Relaxed surfaces of Ta4Ag (C2/m)

Miller indices refer to the conventional cell with roughly a = 4.7 Å, b = 3.3 Å, c = 46.5 Å, beta = 91.4°. A slab's termination, or an adsorbate's site, needn't be the most stable one. Unless it was free, the lattice is the bulk crystal's, which may come from another functional.

A (001) slab (4 Ag and 16 Ta atoms), relaxed in RPBE:
20
Lattice="2.8893 0 0 0.9437 2.7308 0 0 0 59.7496" pbc="T T F"
Ag 0.279 0.199 7.523
Ag 1.885 1.343 9.873
Ta 3.741 2.665 12.255
Ta 1.825 1.3 14.557
Ta 3.742 2.666 16.914
Ta 1.832 1.305 19.273
Ta 3.746 2.669 21.628
Ta 1.833 1.306 23.986
Ta 3.743 2.666 26.341
Ta 1.829 1.303 28.697
Ta 3.74 2.665 31.052
Ta 1.827 1.302 33.409
Ta 3.736 2.662 35.764
Ta 1.824 1.299 38.122
Ta 3.738 2.663 40.477
Ta 1.827 1.302 42.836
Ta 3.745 2.668 45.193
Ta 1.829 1.303 47.494
Ag 3.684 2.625 49.877
Ag 1.458 1.038 52.227

A (001) slab with O added as an adsorbate (24 Ag, 1 O and 96 Ta atoms), relaxed in RPBE with the first 60 atoms held:
121
Lattice="-3.8911 5.4616 0 -6.7222 -2.7308 0 0 0 59.7496" pbc="T T F"
Ag -6.443 -2.532 6.273
Ag -8.389 0.199 6.273
Ag -5.5 0.199 6.273
Ag -2.61 0.199 6.273
Ag -7.445 2.929 6.273
Ag -4.556 2.929 6.273
Ag -4.837 -1.388 8.623
Ag -6.783 1.343 8.623
Ag -3.893 1.343 8.623
Ag -1.004 1.343 8.623
Ag -5.839 4.074 8.623
Ag -2.95 4.074 8.623
Ta -5.871 -0.066 11.005
Ta -2.981 -0.066 11.005
Ta -7.816 2.665 11.005
Ta -4.927 2.665 11.005
Ta -2.038 2.665 11.005
Ta -3.983 5.396 11.005
Ta -4.897 -1.431 13.307
Ta -6.843 1.3 13.307
Ta -3.954 1.3 13.307
Ta -1.064 1.3 13.307
Ta -5.899 4.031 13.307
Ta -3.01 4.031 13.307
Ta -5.869 -0.064 15.664
Ta -2.98 -0.064 15.664
Ta -7.815 2.666 15.664
Ta -4.925 2.666 15.664
Ta -2.036 2.666 15.664
Ta -3.982 5.397 15.664
Ta -4.89 -1.426 18.023
Ta -6.836 1.305 18.023
Ta -3.947 1.305 18.023
Ta -1.057 1.305 18.023
Ta -5.892 4.036 18.023
Ta -3.003 4.036 18.023
Ta -5.866 -0.062 20.378
Ta -2.977 -0.062 20.378
Ta -7.811 2.669 20.378
Ta -4.922 2.669 20.378
Ta -2.033 2.669 20.378
Ta -3.978 5.399 20.378
Ta -4.889 -1.425 22.736
Ta -6.835 1.306 22.736
Ta -3.945 1.306 22.736
Ta -1.056 1.306 22.736
Ta -5.891 4.037 22.736
Ta -3.002 4.037 22.736
Ta -5.869 -0.064 25.091
Ta -2.98 -0.064 25.091
Ta -7.814 2.666 25.091
Ta -4.925 2.666 25.091
Ta -2.036 2.666 25.091
Ta -3.982 5.397 25.091
Ta -4.893 -1.428 27.447
Ta -6.839 1.303 27.447
Ta -3.949 1.303 27.447
Ta -1.06 1.303 27.447
Ta -5.895 4.034 27.447
Ta -3.006 4.034 27.447
Ta -5.864 -0.06 29.807
Ta -2.975 -0.06 29.807
Ta -7.81 2.67 29.807
Ta -4.921 2.67 29.806
Ta -2.031 2.67 29.807
Ta -3.977 5.401 29.807
Ta -4.891 -1.424 32.161
Ta -6.836 1.307 32.16
Ta -3.947 1.307 32.161
Ta -1.058 1.307 32.16
Ta -5.892 4.038 32.16
Ta -3.003 4.037 32.161
Ta -5.862 -0.057 34.521
Ta -2.973 -0.057 34.521
Ta -7.808 2.674 34.521
Ta -4.919 2.674 34.521
Ta -2.029 2.674 34.521
Ta -3.975 5.405 34.52
Ta -4.889 -1.421 36.88
Ta -6.835 1.311 36.879
Ta -3.945 1.31 36.88
Ta -1.055 1.31 36.879
Ta -5.891 4.041 36.879
Ta -3.002 4.041 36.88
Ta -5.861 -0.053 39.235
Ta -2.971 -0.053 39.237
Ta -7.806 2.677 39.236
Ta -4.917 2.677 39.235
Ta -2.028 2.678 39.237
Ta -3.973 5.408 39.236
Ta -4.888 -1.418 41.6
Ta -6.833 1.313 41.599
Ta -3.944 1.313 41.599
Ta -1.054 1.316 41.598
Ta -5.888 4.046 41.596
Ta -2.999 4.044 41.604
Ta -7.807 2.682 43.947
Ta -4.917 2.676 43.949
Ta -5.861 -0.054 43.959
Ta -2.974 -0.05 43.955
Ta -2.023 2.686 43.954
Ta -3.968 5.412 43.96
Ta -6.843 1.337 46.249
Ta -1.057 1.332 46.246
Ta -5.884 4.051 46.233
Ta -4.88 -1.437 46.27
Ta -3.949 1.309 46.263
Ta -3.001 4.032 46.284
Ag -3.035 -0.188 48.644
Ag -5.89 -0.028 48.603
Ag -0.143 0.024 48.638
Ag -4.971 2.713 48.604
Ag -7.899 2.548 48.715
Ag -2.091 2.529 48.69
Ag -3.337 3.967 50.924
Ag -7.244 0.751 51.001
Ag -4.384 1.322 51.012
Ag -5.279 -1.525 51.098
Ag -6.193 3.404 51.089
Ag -1.451 0.78 51.159
O -3.398 -0.384 51.894

A (001) slab (24 Ag and 96 Ta atoms), relaxed in RPBE with the first 60 atoms held:
120
Lattice="-3.8911 5.4616 0 -6.7222 -2.7308 0 0 0 59.7496" pbc="T T F"
Ag -6.443 -2.532 6.273
Ag -8.389 0.199 6.273
Ag -5.5 0.199 6.273
Ag -2.61 0.199 6.273
Ag -7.445 2.929 6.273
Ag -4.556 2.929 6.273
Ag -4.837 -1.388 8.623
Ag -6.783 1.343 8.623
Ag -3.893 1.343 8.623
Ag -1.004 1.343 8.623
Ag -5.839 4.074 8.623
Ag -2.95 4.074 8.623
Ta -5.871 -0.066 11.005
Ta -2.981 -0.066 11.005
Ta -7.816 2.665 11.005
Ta -4.927 2.665 11.005
Ta -2.038 2.665 11.005
Ta -3.983 5.396 11.005
Ta -4.897 -1.431 13.307
Ta -6.843 1.3 13.307
Ta -3.954 1.3 13.307
Ta -1.064 1.3 13.307
Ta -5.899 4.031 13.307
Ta -3.01 4.031 13.307
Ta -5.869 -0.064 15.664
Ta -2.98 -0.064 15.664
Ta -7.815 2.666 15.664
Ta -4.925 2.666 15.664
Ta -2.036 2.666 15.664
Ta -3.982 5.397 15.664
Ta -4.89 -1.426 18.023
Ta -6.836 1.305 18.023
Ta -3.947 1.305 18.023
Ta -1.057 1.305 18.023
Ta -5.892 4.036 18.023
Ta -3.003 4.036 18.023
Ta -5.866 -0.062 20.378
Ta -2.977 -0.062 20.378
Ta -7.811 2.669 20.378
Ta -4.922 2.669 20.378
Ta -2.033 2.669 20.378
Ta -3.978 5.399 20.378
Ta -4.889 -1.425 22.736
Ta -6.835 1.306 22.736
Ta -3.945 1.306 22.736
Ta -1.056 1.306 22.736
Ta -5.891 4.037 22.736
Ta -3.002 4.037 22.736
Ta -5.869 -0.064 25.091
Ta -2.98 -0.064 25.091
Ta -7.814 2.666 25.091
Ta -4.925 2.666 25.091
Ta -2.036 2.666 25.091
Ta -3.982 5.397 25.091
Ta -4.893 -1.428 27.447
Ta -6.839 1.303 27.447
Ta -3.949 1.303 27.447
Ta -1.06 1.303 27.447
Ta -5.895 4.034 27.447
Ta -3.006 4.034 27.447
Ta -5.866 -0.061 29.811
Ta -2.977 -0.061 29.811
Ta -7.811 2.67 29.811
Ta -4.922 2.67 29.811
Ta -2.033 2.67 29.811
Ta -3.978 5.401 29.811
Ta -4.892 -1.424 32.168
Ta -6.838 1.307 32.168
Ta -3.949 1.307 32.168
Ta -1.059 1.307 32.168
Ta -5.894 4.038 32.168
Ta -3.005 4.038 32.168
Ta -5.865 -0.056 34.53
Ta -2.975 -0.056 34.531
Ta -7.81 2.675 34.531
Ta -4.921 2.675 34.53
Ta -2.032 2.675 34.53
Ta -3.977 5.406 34.53
Ta -4.891 -1.419 36.892
Ta -6.836 1.312 36.892
Ta -3.947 1.311 36.892
Ta -1.058 1.312 36.891
Ta -5.893 4.042 36.892
Ta -3.004 4.042 36.892
Ta -5.862 -0.052 39.25
Ta -2.973 -0.051 39.25
Ta -7.808 2.679 39.25
Ta -4.919 2.679 39.25
Ta -2.029 2.679 39.25
Ta -3.975 5.41 39.25
Ta -4.888 -1.415 41.614
Ta -6.834 1.317 41.613
Ta -3.945 1.316 41.614
Ta -1.055 1.317 41.614
Ta -5.89 4.047 41.614
Ta -3.001 4.046 41.614
Ta -5.861 -0.049 43.976
Ta -2.972 -0.048 43.974
Ta -7.807 2.682 43.975
Ta -4.917 2.682 43.976
Ta -2.028 2.682 43.975
Ta -3.973 5.413 43.976
Ta -4.888 -1.418 46.281
Ta -6.834 1.321 46.278
Ta -3.944 1.313 46.282
Ta -1.056 1.321 46.278
Ta -3.001 4.044 46.282
Ta -5.89 4.052 46.278
Ag -5.904 -0.07 48.66
Ag -3.019 -0.093 48.674
Ag -7.855 2.638 48.675
Ag -2.075 2.638 48.674
Ag -4.961 2.661 48.661
Ag -4.018 5.392 48.661
Ag -5.245 -1.644 51.012
Ag -7.191 1.036 51.02
Ag -1.414 1.036 51.02
Ag -4.301 1.086 51.011
Ag -6.248 3.767 51.02
Ag -3.357 3.817 51.011
